Relaxed structures from a DFT study of interstitial H at the C core of the basal 90° Shockley partial in SiC (P63mc)

They can include metastable forms and reference structures, such as a clean host or a free molecule. Learned potentials proposed many of the starting structures, and made any amorphous part.

The defect in the dipole's cell (C448HSi448, net moment 1 μB), relaxed in r2SCAN:
897
Lattice="19.5527 -20.1928 -1.5565 17.7566 20.1928 1.5522 0 0 12.3107" pbc="T T T"
Si 8.981 -2.373 -0.157
C 17.573 -17.966 -0.021
Si 19.364 -17.343 -0.019
C 19.451 -15.45 -0.017
Si 15.937 -14.796 -0.015
Si 21.24 -14.824 -0.019
C 15.969 -12.906 -0.013
C 21.282 -12.921 -0.017
Si 14.206 -12.276 -0.012
Si 19.511 -12.288 -0.015
Si 24.852 -12.312 -0.021
C 14.206 -10.404 -0.011
C 19.522 -10.396 -0.012
C 24.866 -10.4 -0.015
Si 12.431 -9.793 -0.012
Si 17.744 -9.767 -0.01
Si 23.084 -9.757 -0.013
Si 28.433 -9.764 -0.015
C 12.417 -7.922 -0.015
C 17.724 -7.874 -0.007
C 23.077 -7.846 -0.009
C 28.442 -7.834 -0.009
Si 8.882 -7.34 -0.026
Si 14.176 -7.286 -0.008
Si 19.493 -7.242 -0.007
Si 24.859 -7.199 -0.008
Si 30.234 -7.208 -0.017
C 8.888 -5.484 -0.046
C 14.139 -5.41 -0.003
C 19.441 -5.352 -0.004
C 24.831 -5.287 -0.002
C 30.259 -5.291 -0.022
Si 10.65 -4.887 -0.006
Si 5.401 -4.809 -0.029
Si 15.883 -4.751 -0.001
Si 21.205 -4.707 -0.006
Si 32.079 -4.691 -0.014
Si 26.619 -4.62 0.031
C 10.658 -3.056 0.012
C 5.469 -2.932 -0.036
C 15.788 -2.86 0.006
C 21.091 -2.811 -0.008
C 32.16 -2.785 -0.021
Si 14.006 -2.258 0.01
Si 3.76 -2.24 -0.018
Si 19.273 -2.198 -0.001
Si 24.644 -2.116 0.013
Si 30.372 -2.109 -0.031
C 13.815 -0.37 0.029
C 3.921 -0.341 -0.009
C 19.064 -0.313 0.002
C 35.996 -0.305 -0.015
C 26.564 -2.685 0.091
Si 12.03 0.226 0.07
Si 27.168 0.538 0.37
Si 9.5 0.208 1.258
C 8.074 -2.953 1.409
Si 25.079 0.536 1.405
C 8.959 2.076 1.431
C 20.224 -17.98 1.523
Si 22.032 -17.362 1.524
C 22.116 -15.466 1.521
C 16.803 -15.433 1.522
Si 23.916 -14.851 1.517
Si 18.581 -14.808 1.521
C 13.325 -12.883 1.527
C 18.622 -12.912 1.523
C 23.952 -12.939 1.52
Si 16.856 -12.282 1.524
Si 22.177 -12.295 1.522
C 11.549 -10.41 1.528
C 16.861 -10.399 1.527
C 22.191 -10.395 1.526
C 27.54 -10.411 1.523
Si 9.773 -9.805 1.526
Si 15.086 -9.778 1.529
Si 20.409 -9.762 1.528
Si 25.761 -9.756 1.525
C 9.767 -7.939 1.515
C 15.067 -7.896 1.53
C 20.393 -7.863 1.531
C 25.763 -7.833 1.53
Si 11.537 -7.333 1.529
Si 16.828 -7.258 1.533
Si 22.169 -7.226 1.531
Si 27.549 -7.19 1.535
C 11.523 -5.477 1.533
C 6.261 -5.438 1.513
C 16.778 -5.373 1.537
C 22.122 -5.332 1.533
C 27.557 -5.27 1.546
Si 8.03 -4.838 1.474
Si 13.255 -4.795 1.536
Si 18.532 -4.727 1.536
Si 23.894 -4.677 1.535
Si 29.384 -4.658 1.531
C 2.881 -2.866 1.53
C 13.195 -2.906 1.549
C 18.42 -2.834 1.539
C 23.778 -2.782 1.537
C 29.453 -2.76 1.531
Si 6.339 -2.332 1.497
Si 11.43 -2.327 1.541
Si 16.619 -2.219 1.549
Si 21.943 -2.175 1.535
Si 33.112 -2.175 1.522
C 6.387 -0.473 1.529
C 1.318 -0.317 1.54
C 21.696 -0.293 1.533
C 33.353 -0.282 1.496
H 7.44 -0.202 1.521
Si 3.116 0.302 1.544
Si 19.898 0.328 1.545
Si 35.152 0.335 1.517
Si 29.922 0.394 1.522
C 3.34 2.193 1.536
C 19.727 2.221 1.546
Si 5.168 2.8 1.527
Si 10.753 2.751 1.528
Si 21.47 2.866 1.542
Si 31.854 2.893 1.54
C 5.242 4.699 1.53
C 10.685 4.653 1.538
C 16.069 4.711 1.546
C 21.397 4.751 1.546
C 31.919 4.779 1.54
Si 7.053 5.301 1.513
Si 12.469 5.311 1.545
Si 17.839 5.355 1.545
Si 28.424 5.459 1.547
C 7.076 7.225 1.529
C 12.443 7.222 1.543
C 17.798 7.251 1.544
C 23.119 7.285 1.548
C 28.425 7.323 1.543
Si 10.653 7.85 1.54
Si 16.013 7.869 1.544
Si 21.342 7.89 1.545
Si 26.65 7.918 1.549
C 10.657 9.769 1.542
C 16.007 9.764 1.544
C 21.33 9.769 1.542
C 26.643 9.779 1.541
Si 14.229 10.4 1.544
Si 19.558 10.397 1.542
Si 24.868 10.389 1.541
C 14.25 12.307 1.545
C 19.571 12.287 1.541
C 24.867 12.258 1.536
Si 16.039 12.929 1.544
Si 21.346 12.901 1.539
C 16.093 14.823 1.544
C 21.384 14.781 1.536
Si 17.888 15.449 1.542
C 17.997 17.346 1.544
Si 16.248 17.993 1.544
Si 27.66 -2.094 1.606
C 11.248 -0.433 1.593
C 16.402 -0.333 1.566
Si 14.581 0.281 1.595
C 14.385 2.174 1.56
C 30.08 2.288 1.556
C 24.91 2.387 1.552
Si 16.156 2.82 1.552
Si 26.661 2.992 1.601
C 26.664 4.848 1.573
Si 23.147 5.406 1.552
C 28.153 -0.24 1.736
C 8.866 -0.56 2.8
Si 8.885 -7.333 3.048
C 8.888 -5.468 3.027
Si 8.904 -2.388 2.972
Si 24.685 -2.12 3.045
C 30.815 -0.25 3.012
C 24.412 -0.237 3.002
Si 32.557 0.36 3.047
Si 7.942 2.71 2.99
C 7.954 4.635 3.033
C 17.568 -17.964 3.058
Si 19.359 -17.34 3.059
C 19.448 -15.447 3.06
Si 15.947 -14.782 3.062
Si 21.237 -14.821 3.058
C 15.976 -12.898 3.065
C 21.28 -12.92 3.06
Si 14.208 -12.278 3.067
Si 19.51 -12.288 3.063
Si 24.854 -12.312 3.057
C 14.208 -10.406 3.068
C 19.521 -10.396 3.066
C 24.867 -10.4 3.063
Si 12.434 -9.798 3.067
Si 17.742 -9.768 3.068
Si 23.085 -9.757 3.065
Si 28.433 -9.762 3.065
C 12.422 -7.931 3.065
C 17.722 -7.875 3.071
C 23.078 -7.846 3.069
C 28.442 -7.833 3.074
Si 14.178 -7.288 3.069
Si 19.491 -7.243 3.071
Si 24.86 -7.2 3.069
Si 30.234 -7.208 3.075
C 14.141 -5.411 3.074
C 19.439 -5.353 3.075
C 24.833 -5.29 3.07
C 30.261 -5.291 3.082
Si 10.647 -4.858 3.062
Si 5.412 -4.803 3.061
Si 15.882 -4.749 3.078
Si 21.203 -4.709 3.073
Si 32.086 -4.699 3.071
Si 26.622 -4.622 3.075
C 10.641 -2.991 3.075
C 5.499 -2.923 3.062
C 15.783 -2.856 3.087
C 21.085 -2.816 3.073
C 32.179 -2.804 3.074
C 26.572 -2.689 3.078
Si 13.994 -2.253 3.1
Si 3.78 -2.24 3.07
Si 19.269 -2.2 3.079
Si 30.41 -2.113 3.067
C 3.951 -0.343 3.093
C 19.052 -0.316 3.078
C 35.988 -0.303 3.068
Si 0.488 0.321 3.084
Si 5.747 0.256 3.099
Si 17.254 0.31 3.094
Si 22.557 0.361 3.051
C 6.066 2.139 3.05
C 11.662 2.111 3.102
C 17.073 2.203 3.088
C 22.355 2.247 3.083
C 32.706 2.254 3.072
C 27.524 2.377 3.147
Si 13.455 2.777 3.1
Si 18.827 2.844 3.083
Si 24.07 2.931 3.102
Si 34.48 2.87 3.07
Si 29.274 2.999 3.091
C 13.377 4.677 3.086
C 18.742 4.731 3.083
C 24.03 4.803 3.101
C 29.298 4.851 3.081
Si 9.758 5.275 3.072
Si 15.158 5.333 3.086
Si 20.501 5.375 3.084
Si 25.782 5.447 3.107
Si 31.068 5.436 3.079
C 9.758 7.204 3.079
C 15.122 7.237 3.084
C 20.463 7.264 3.083
C 25.769 7.313 3.092
Si 7.977 7.86 3.071
Si 13.333 7.858 3.084
Si 18.683 7.879 3.082
Si 23.994 7.907 3.086
Si 29.309 7.919 3.083
C 13.332 9.765 3.083
C 18.672 9.766 3.082
C 23.984 9.775 3.08
Si 11.553 10.416 3.082
Si 16.898 10.399 3.082
Si 22.213 10.396 3.08
C 11.568 12.341 3.084
C 16.918 12.297 3.082
C 22.22 12.278 3.078
Si 13.366 12.949 3.083
Si 18.699 12.919 3.081
Si 23.994 12.881 3.073
C 13.41 14.849 3.082
C 18.751 14.809 3.081
Si 20.536 15.431 3.078
Si 15.219 15.466 3.083
C 15.323 17.364 3.082
Si 18.901 17.979 3.085
C 13.719 -0.371 3.159
Si 11.839 0.209 3.215
Si 27.872 0.564 3.441
Si 8.432 0.224 4.397
C 8.084 -3.006 4.526
Si 29.965 0.54 4.469
C 8.805 2.093 4.535
C 20.223 -17.977 4.595
Si 22.031 -17.356 4.596
C 22.115 -15.461 4.595
C 16.8 -15.434 4.6
Si 18.579 -14.808 4.6
Si 23.916 -14.848 4.59
C 13.322 -12.89 4.606
C 18.621 -12.912 4.602
C 23.952 -12.937 4.594
Si 16.856 -12.281 4.605
Si 22.177 -12.294 4.598
C 11.55 -10.411 4.606
C 16.86 -10.398 4.607
C 22.191 -10.394 4.603
C 27.539 -10.411 4.6
Si 9.774 -9.807 4.601
Si 15.085 -9.777 4.607
Si 20.41 -9.761 4.605
Si 25.761 -9.754 4.602
C 9.768 -7.943 4.588
C 15.066 -7.893 4.61
C 20.395 -7.86 4.609
C 25.761 -7.831 4.608
Si 11.535 -7.332 4.599
Si 16.827 -7.258 4.611
Si 22.172 -7.223 4.608
Si 27.544 -7.18 4.613
C 6.264 -5.454 4.594
C 11.521 -5.473 4.6
C 16.777 -5.373 4.616
C 22.128 -5.326 4.61
C 27.534 -5.246 4.625
Si 8.032 -4.866 4.571
Si 13.259 -4.804 4.616
Si 18.531 -4.727 4.615
Si 23.905 -4.669 4.608
Si 29.338 -4.607 4.608
C 2.888 -2.863 4.611
C 13.201 -2.923 4.632
C 18.419 -2.835 4.619
C 23.812 -2.767 4.6
C 29.335 -2.632 4.603
Si 6.401 -2.289 4.589
Si 16.621 -2.219 4.626
Si 21.954 -2.173 4.605
Si 33.123 -2.176 4.604
C 6.63 -0.39 4.626
C 1.348 -0.316 4.629
C 16.416 -0.333 4.634
C 21.697 -0.293 4.582
C 33.353 -0.283 4.602
Si 3.167 0.3 4.647
Si 19.896 0.328 4.606
Si 35.149 0.337 4.61
Si 25.119 0.387 4.601
C 3.362 2.191 4.621
C 14.401 2.177 4.634
C 19.722 2.22 4.62
C 24.957 2.285 4.633
C 30.137 2.39 4.619
Si 10.69 2.686 4.617
Si 5.2 2.784 4.615
Si 16.164 2.824 4.628
Si 21.463 2.866 4.619
Si 31.887 2.936 4.613
C 10.658 4.619 4.619
C 5.254 4.688 4.611
C 16.073 4.713 4.624
C 21.394 4.752 4.622
C 26.661 4.835 4.649
C 31.938 4.808 4.615
Si 7.063 5.292 4.592
Si 12.454 5.295 4.622
Si 17.841 5.357 4.622
Si 23.141 5.419 4.628
Si 28.424 5.448 4.63
C 7.08 7.22 4.606
C 12.436 7.214 4.621
C 17.8 7.252 4.621
C 23.115 7.293 4.624
C 28.425 7.316 4.624
Si 10.653 7.852 4.617
Si 16.014 7.87 4.621
Si 21.34 7.893 4.622
Si 26.651 7.917 4.627
C 10.657 9.77 4.62
C 16.007 9.765 4.621
C 21.328 9.771 4.619
C 26.644 9.777 4.618
Si 14.229 10.403 4.621
Si 19.558 10.399 4.62
Si 24.87 10.39 4.617
C 14.25 12.31 4.622
C 19.573 12.29 4.619
C 24.87 12.262 4.611
Si 16.04 12.93 4.621
Si 21.349 12.904 4.617
C 16.093 14.824 4.621
C 21.391 14.786 4.616
Si 17.889 15.451 4.621
C 17.997 17.349 4.624
Si 16.246 17.994 4.623
Si 11.434 -2.38 4.653
Si 27.38 -2.065 4.673
Si 14.608 0.284 4.657
Si 26.667 2.974 4.675
C 26.894 -0.233 4.799
C 11.042 -0.551 4.883
C 9.503 -0.555 5.638
Si 8.987 -2.388 6.014
C 17.571 -17.965 6.132
Si 19.36 -17.339 6.133
C 19.45 -15.447 6.136
Si 15.936 -14.795 6.14
Si 21.238 -14.82 6.134
C 15.969 -12.906 6.142
C 21.281 -12.919 6.137
Si 14.206 -12.276 6.143
Si 19.51 -12.287 6.14
Si 24.852 -12.308 6.134
C 14.206 -10.404 6.145
C 19.521 -10.395 6.143
C 24.865 -10.398 6.14
Si 12.431 -9.794 6.146
Si 17.743 -9.766 6.145
Si 23.084 -9.755 6.142
Si 28.433 -9.763 6.141
C 12.416 -7.923 6.146
C 17.723 -7.874 6.149
C 23.077 -7.845 6.147
C 28.442 -7.833 6.147
Si 8.886 -7.355 6.126
Si 19.492 -7.242 6.148
Si 24.859 -7.199 6.147
Si 30.234 -7.208 6.138
C 8.896 -5.507 6.105
C 30.259 -5.291 6.133
Si 5.414 -4.805 6.129
Si 21.205 -4.707 6.149
Si 32.079 -4.691 6.141
C 5.502 -2.915 6.122
C 21.091 -2.811 6.147
C 32.158 -2.785 6.134
Si 3.795 -2.236 6.149
Si 30.371 -2.109 6.123
C 24.235 -0.262 6.105
C 36.001 -0.304 6.14
C 30.635 -0.217 6.076
Si 22.492 0.351 6.131
Si 32.488 0.371 6.118
C 32.693 2.256 6.15
Si 7.956 2.729 6.109
C 7.958 4.648 6.135
Si 7.977 7.862 6.149
Si 14.175 -7.286 6.151
C 14.138 -5.41 6.158
C 19.441 -5.352 6.152
C 24.831 -5.287 6.153
Si 10.653 -4.895 6.151
Si 15.882 -4.751 6.157
Si 26.619 -4.619 6.186
C 10.665 -3.066 6.172
C 15.785 -2.859 6.167
C 26.564 -2.685 6.246
Si 14.002 -2.257 6.175
Si 19.272 -2.198 6.155
Si 24.644 -2.116 6.168
C 13.799 -0.368 6.2
C 4.06 -0.343 6.198
C 19.063 -0.313 6.158
Si 5.945 0.244 6.238
Si 0.488 0.323 6.153
Si 17.25 0.31 6.174
C 6.1 2.141 6.171
C 11.694 2.117 6.16
C 17.071 2.203 6.169
C 22.346 2.247 6.153
C 27.513 2.355 6.226
Si 13.469 2.792 6.165
Si 18.828 2.841 6.163
Si 24.065 2.935 6.155
Si 29.266 2.947 6.174
Si 34.474 2.868 6.15
C 13.384 4.686 6.162
C 18.742 4.73 6.162
C 24.027 4.804 6.159
C 29.291 4.82 6.167
Si 9.76 5.283 6.152
Si 15.162 5.338 6.161
Si 20.502 5.374 6.162
Si 25.782 5.444 6.181
Si 31.061 5.425 6.157
C 9.759 7.21 6.156
C 15.124 7.239 6.16
C 20.464 7.264 6.161
C 25.769 7.312 6.168
Si 13.335 7.858 6.158
Si 18.684 7.879 6.16
Si 23.994 7.906 6.163
Si 29.31 7.92 6.16
C 13.334 9.764 6.159
C 18.673 9.767 6.159
C 23.985 9.774 6.157
Si 11.555 10.412 6.159
Si 16.899 10.399 6.16
Si 22.212 10.394 6.157
C 11.574 12.33 6.162
C 16.919 12.298 6.16
C 22.22 12.275 6.155
Si 13.368 12.947 6.163
Si 18.7 12.92 6.158
Si 23.994 12.872 6.152
C 13.415 14.846 6.164
C 18.753 14.81 6.158
Si 20.539 15.434 6.157
Si 15.222 15.465 6.161
C 15.329 17.363 6.163
Si 18.908 17.981 6.165
Si 12.005 0.223 6.259
Si 27.168 0.538 6.526
Si 9.431 0.203 7.42
C 8.075 -3.033 7.542
Si 8.033 -4.88 7.624
C 33.349 -0.282 7.648
Si 25.079 0.536 7.56
C 8.971 2.096 7.591
C 20.218 -17.978 7.671
Si 22.025 -17.356 7.67
C 22.113 -15.461 7.672
C 16.803 -15.433 7.677
Si 18.581 -14.808 7.676
Si 23.913 -14.845 7.667
C 13.325 -12.883 7.683
C 18.622 -12.912 7.679
C 23.951 -12.935 7.672
Si 16.856 -12.282 7.68
Si 22.176 -12.294 7.677
C 11.549 -10.412 7.685
C 16.861 -10.399 7.683
C 22.191 -10.394 7.681
C 27.539 -10.41 7.679
Si 9.774 -9.807 7.683
Si 15.086 -9.778 7.685
Si 20.409 -9.762 7.683
Si 25.76 -9.755 7.68
C 9.767 -7.943 7.674
C 15.067 -7.896 7.687
C 20.393 -7.862 7.687
C 25.762 -7.833 7.685
Si 11.534 -7.329 7.69
Si 16.828 -7.258 7.689
Si 22.169 -7.226 7.686
Si 27.549 -7.189 7.69
C 6.258 -5.454 7.669
C 11.516 -5.469 7.699
C 16.779 -5.373 7.694
C 22.122 -5.331 7.689
C 27.557 -5.269 7.702
Si 13.249 -4.79 7.696
Si 18.532 -4.727 7.692
Si 23.894 -4.676 7.69
Si 29.383 -4.657 7.687
C 2.887 -2.869 7.68
C 13.179 -2.9 7.713
C 18.421 -2.834 7.695
C 23.779 -2.782 7.692
C 29.452 -2.76 7.686
Si 6.378 -2.356 7.675
Si 11.408 -2.314 7.706
Si 16.62 -2.218 7.706
Si 21.943 -2.175 7.69
Si 33.111 -2.175 7.676
C 1.336 -0.316 7.686
C 16.403 -0.332 7.723
C 21.697 -0.292 7.688
Si 3.146 0.304 7.694
Si 19.9 0.329 7.699
Si 35.147 0.337 7.666
Si 29.921 0.394 7.677
C 3.346 2.196 7.689
C 14.387 2.177 7.717
C 19.727 2.221 7.701
C 30.079 2.288 7.711
C 24.91 2.387 7.707
Si 5.176 2.798 7.684
Si 10.756 2.757 7.686
Si 16.158 2.822 7.708
Si 21.47 2.866 7.697
Si 31.854 2.894 7.695
C 5.245 4.699 7.683
C 10.69 4.659 7.694
C 16.07 4.712 7.702
C 21.397 4.751 7.701
C 26.664 4.848 7.728
C 31.918 4.779 7.695
Si 7.053 5.309 7.668
Si 12.471 5.315 7.701
Si 17.84 5.356 7.7
Si 23.147 5.406 7.707
Si 28.425 5.458 7.702
C 7.076 7.23 7.685
C 12.444 7.225 7.699
C 17.799 7.251 7.699
C 23.119 7.285 7.703
C 28.425 7.322 7.698
Si 10.655 7.852 7.696
Si 16.013 7.87 7.7
Si 21.342 7.89 7.699
Si 26.651 7.917 7.704
C 10.658 9.77 7.698
C 16.007 9.764 7.699
C 21.33 9.768 7.697
C 26.644 9.779 7.696
Si 14.229 10.401 7.699
Si 19.559 10.398 7.697
Si 24.868 10.386 7.696
C 14.251 12.307 7.701
C 19.573 12.289 7.696
C 24.867 12.254 7.69
Si 16.04 12.929 7.699
Si 21.349 12.903 7.694
C 16.094 14.823 7.699
C 21.393 14.785 7.692
Si 17.89 15.449 7.698
C 17.999 17.346 7.7
Si 16.25 17.994 7.699
Si 27.66 -2.094 7.762
C 11.183 -0.423 7.791
Si 14.583 0.284 7.753
Si 26.661 2.992 7.757
C 6.755 -0.521 7.891
C 28.152 -0.24 7.892
C 8.282 -0.53 8.66
Si 8.809 -2.359 9.084
Si 7.937 2.718 9.136
C 17.568 -17.965 9.213
Si 19.359 -17.341 9.212
C 19.448 -15.448 9.214
Si 15.947 -14.783 9.218
Si 21.237 -14.821 9.213
C 15.976 -12.898 9.22
C 21.281 -12.919 9.216
Si 14.208 -12.278 9.223
Si 19.51 -12.288 9.218
Si 24.853 -12.312 9.212
C 14.207 -10.406 9.224
C 19.521 -10.396 9.222
C 24.867 -10.4 9.218
Si 12.433 -9.797 9.223
Si 17.743 -9.768 9.223
Si 23.085 -9.757 9.22
Si 28.432 -9.763 9.221
C 12.421 -7.929 9.223
C 17.723 -7.876 9.226
C 23.078 -7.846 9.224
C 28.442 -7.833 9.229
Si 8.884 -7.338 9.208
Si 14.177 -7.286 9.225
Si 19.492 -7.243 9.226
Si 24.86 -7.201 9.224
Si 30.234 -7.208 9.23
C 8.88 -5.478 9.189
C 14.139 -5.409 9.229
C 19.44 -5.353 9.23
C 24.833 -5.29 9.225
C 30.261 -5.291 9.238
Si 5.408 -4.816 9.216
Si 10.622 -4.834 9.217
Si 15.88 -4.748 9.233
Si 21.204 -4.709 9.228
Si 32.086 -4.699 9.227
Si 26.622 -4.622 9.231
C 5.491 -2.938 9.217
C 10.578 -2.94 9.231
C 15.78 -2.855 9.243
C 21.086 -2.816 9.229
C 32.178 -2.804 9.229
C 26.572 -2.689 9.234
Si 3.777 -2.247 9.219
Si 19.272 -2.2 9.234
Si 24.685 -2.12 9.2
Si 30.409 -2.113 9.222
C 3.956 -0.348 9.235
C 19.055 -0.315 9.232
C 30.814 -0.25 9.167
C 35.98 -0.303 9.213
C 24.412 -0.237 9.157
Si 0.476 0.323 9.221
Si 17.259 0.311 9.247
Si 22.557 0.361 9.206
Si 32.556 0.36 9.202
C 6.059 2.135 9.207
C 17.075 2.205 9.243
C 22.355 2.248 9.238
C 32.705 2.254 9.227
Si 18.828 2.844 9.238
Si 34.48 2.87 9.224
Si 29.274 2.999 9.246
C 7.951 4.641 9.187
C 13.379 4.681 9.242
C 18.743 4.731 9.238
C 29.298 4.851 9.237
Si 9.757 5.277 9.227
Si 15.159 5.335 9.242
Si 20.502 5.376 9.239
Si 31.068 5.436 9.235
C 9.757 7.206 9.234
C 15.122 7.238 9.239
C 20.464 7.264 9.238
C 25.77 7.313 9.247
Si 7.977 7.861 9.227
Si 13.333 7.859 9.24
Si 18.684 7.879 9.237
Si 23.994 7.906 9.242
Si 29.31 7.918 9.238
C 13.332 9.765 9.239
C 18.673 9.766 9.236
C 23.984 9.773 9.236
Si 11.553 10.417 9.238
Si 16.899 10.399 9.237
Si 22.212 10.393 9.235
C 11.568 12.341 9.24
C 16.919 12.297 9.237
C 22.218 12.273 9.233
Si 13.365 12.949 9.238
Si 18.7 12.918 9.236
Si 23.991 12.871 9.228
C 13.409 14.849 9.237
C 18.753 14.808 9.235
Si 20.539 15.429 9.231
Si 15.218 15.465 9.237
C 15.321 17.364 9.235
Si 18.907 17.979 9.235
Si 13.99 -2.249 9.255
C 13.719 -0.366 9.313
Si 5.755 0.243 9.265
C 11.668 2.119 9.259
C 27.524 2.377 9.303
Si 13.458 2.782 9.256
Si 24.071 2.931 9.257
C 24.03 4.803 9.256
Si 25.782 5.447 9.262
Si 11.842 0.22 9.372
Si 27.873 0.564 9.597
Si 8.318 0.212 10.484
Si 29.966 0.54 10.625
Si 22.026 -17.359 10.749
C 22.114 -15.463 10.75
Si 23.913 -14.847 10.745
C 9.766 -7.939 10.749
C 11.512 -5.459 10.749
Si 8.02 -4.858 10.723
C 8.054 -2.994 10.677
C 21.698 -0.293 10.738
C 8.786 2.076 10.671
Si 7.058 5.29 10.746
C 20.221 -17.98 10.75
C 16.802 -15.435 10.756
Si 18.581 -14.81 10.756
C 13.321 -12.89 10.761
C 18.622 -12.914 10.758
C 23.951 -12.937 10.75
Si 16.856 -12.282 10.76
Si 22.177 -12.295 10.754
C 11.549 -10.41 10.761
C 16.861 -10.399 10.763
C 22.191 -10.394 10.759
C 27.538 -10.413 10.756
Si 9.773 -9.804 10.759
Si 15.086 -9.777 10.762
Si 20.41 -9.761 10.761
Si 25.761 -9.756 10.758
C 15.067 -7.894 10.764
C 20.395 -7.861 10.764
C 25.761 -7.832 10.763
Si 11.532 -7.324 10.752
Si 16.828 -7.258 10.765
Si 22.172 -7.224 10.764
Si 27.544 -7.18 10.769
C 6.257 -5.458 10.75
C 16.779 -5.373 10.77
C 22.129 -5.326 10.766
C 27.534 -5.246 10.781
Si 13.254 -4.801 10.768
Si 18.532 -4.728 10.769
Si 23.906 -4.669 10.763
Si 29.338 -4.607 10.763
C 2.873 -2.87 10.754
C 13.188 -2.92 10.781
C 18.421 -2.835 10.773
C 23.813 -2.766 10.755
C 29.335 -2.632 10.759
Si 11.42 -2.367 10.799
Si 6.362 -2.296 10.758
Si 16.624 -2.218 10.779
Si 21.954 -2.173 10.761
Si 33.123 -2.176 10.759
Si 27.38 -2.065 10.828
C 6.55 -0.398 10.815
C 1.31 -0.317 10.76
C 16.424 -0.332 10.785
C 33.352 -0.283 10.756
Si 3.106 0.304 10.764
Si 14.62 0.287 10.804
Si 19.898 0.328 10.761
Si 35.149 0.336 10.762
Si 25.119 0.387 10.756
C 3.344 2.194 10.763
C 14.405 2.18 10.788
C 19.722 2.221 10.776
C 24.957 2.286 10.789
C 30.138 2.39 10.774
Si 10.682 2.68 10.767
Si 5.179 2.798 10.756
Si 16.167 2.825 10.783
Si 21.464 2.866 10.775
Si 31.888 2.936 10.769
Si 26.667 2.974 10.83
C 10.652 4.615 10.773
C 5.245 4.697 10.759
C 16.074 4.714 10.779
C 21.394 4.752 10.777
C 26.661 4.834 10.804
C 31.938 4.808 10.771
Si 12.451 5.293 10.777
Si 17.842 5.357 10.778
Si 23.141 5.419 10.783
Si 28.424 5.448 10.786
C 7.079 7.219 10.762
C 12.435 7.213 10.776
C 17.8 7.252 10.777
C 23.115 7.293 10.78
C 28.425 7.316 10.779
Si 10.651 7.851 10.773
Si 16.014 7.87 10.777
Si 21.34 7.892 10.777
Si 26.651 7.916 10.783
C 10.657 9.769 10.776
C 16.007 9.765 10.776
C 21.328 9.769 10.775
C 26.644 9.777 10.775
Si 14.229 10.403 10.776
Si 19.557 10.397 10.775
Si 24.869 10.387 10.773
C 14.25 12.31 10.777
C 19.571 12.287 10.774
C 24.868 12.258 10.767
Si 16.039 12.929 10.776
Si 21.346 12.899 10.772
C 16.092 14.823 10.775
C 21.387 14.779 10.77
Si 17.887 15.45 10.773
C 17.994 17.347 10.771
Si 16.243 17.993 10.773
C 11.032 -0.537 11.012
C 26.894 -0.233 10.954
C 9.485 -0.549 11.708
C 30.637 -0.217 12.232
C 24.235 -0.262 12.26
Si 0.48 0.321 12.306
Si 5.715 0.269 12.305
Si 17.251 0.31 12.329
Si 22.492 0.351 12.287
Si 32.49 0.37 12.275
C 6.052 2.147 12.305
C 11.693 2.116 12.309
C 17.072 2.203 12.325
C 22.346 2.247 12.309
C 32.694 2.255 12.306
Si 7.931 2.702 12.252
Si 13.47 2.793 12.318
Si 18.828 2.841 12.318
Si 24.065 2.935 12.311
Si 29.266 2.947 12.329
Si 34.476 2.867 12.307
C 7.949 4.631 12.288
C 13.383 4.686 12.317
C 18.742 4.729 12.317
C 24.027 4.804 12.315
C 29.291 4.82 12.323
Si 9.753 5.274 12.306
Si 15.161 5.337 12.316
Si 20.502 5.374 12.317
Si 25.782 5.444 12.336
Si 31.061 5.425 12.313
C 9.756 7.204 12.311
C 15.124 7.239 12.315
C 20.464 7.264 12.317
C 25.769 7.312 12.324
Si 7.976 7.859 12.305
Si 13.334 7.857 12.314
Si 18.683 7.879 12.316
Si 23.994 7.906 12.319
Si 29.309 7.92 12.315
C 13.333 9.762 12.314
C 18.672 9.766 12.315
C 23.984 9.774 12.314
Si 11.555 10.411 12.315
Si 16.898 10.398 12.315
Si 22.212 10.393 12.313
C 11.574 12.329 12.318
C 16.917 12.297 12.315
C 22.218 12.273 12.311
Si 13.368 12.946 12.318
Si 18.698 12.918 12.313
Si 23.992 12.87 12.307
C 13.415 14.846 12.319
C 18.748 14.807 12.312
Si 20.532 15.428 12.308
Si 15.222 15.464 12.316
C 15.329 17.363 12.316
Si 18.896 17.979 12.311
C 27.513 2.354 12.382
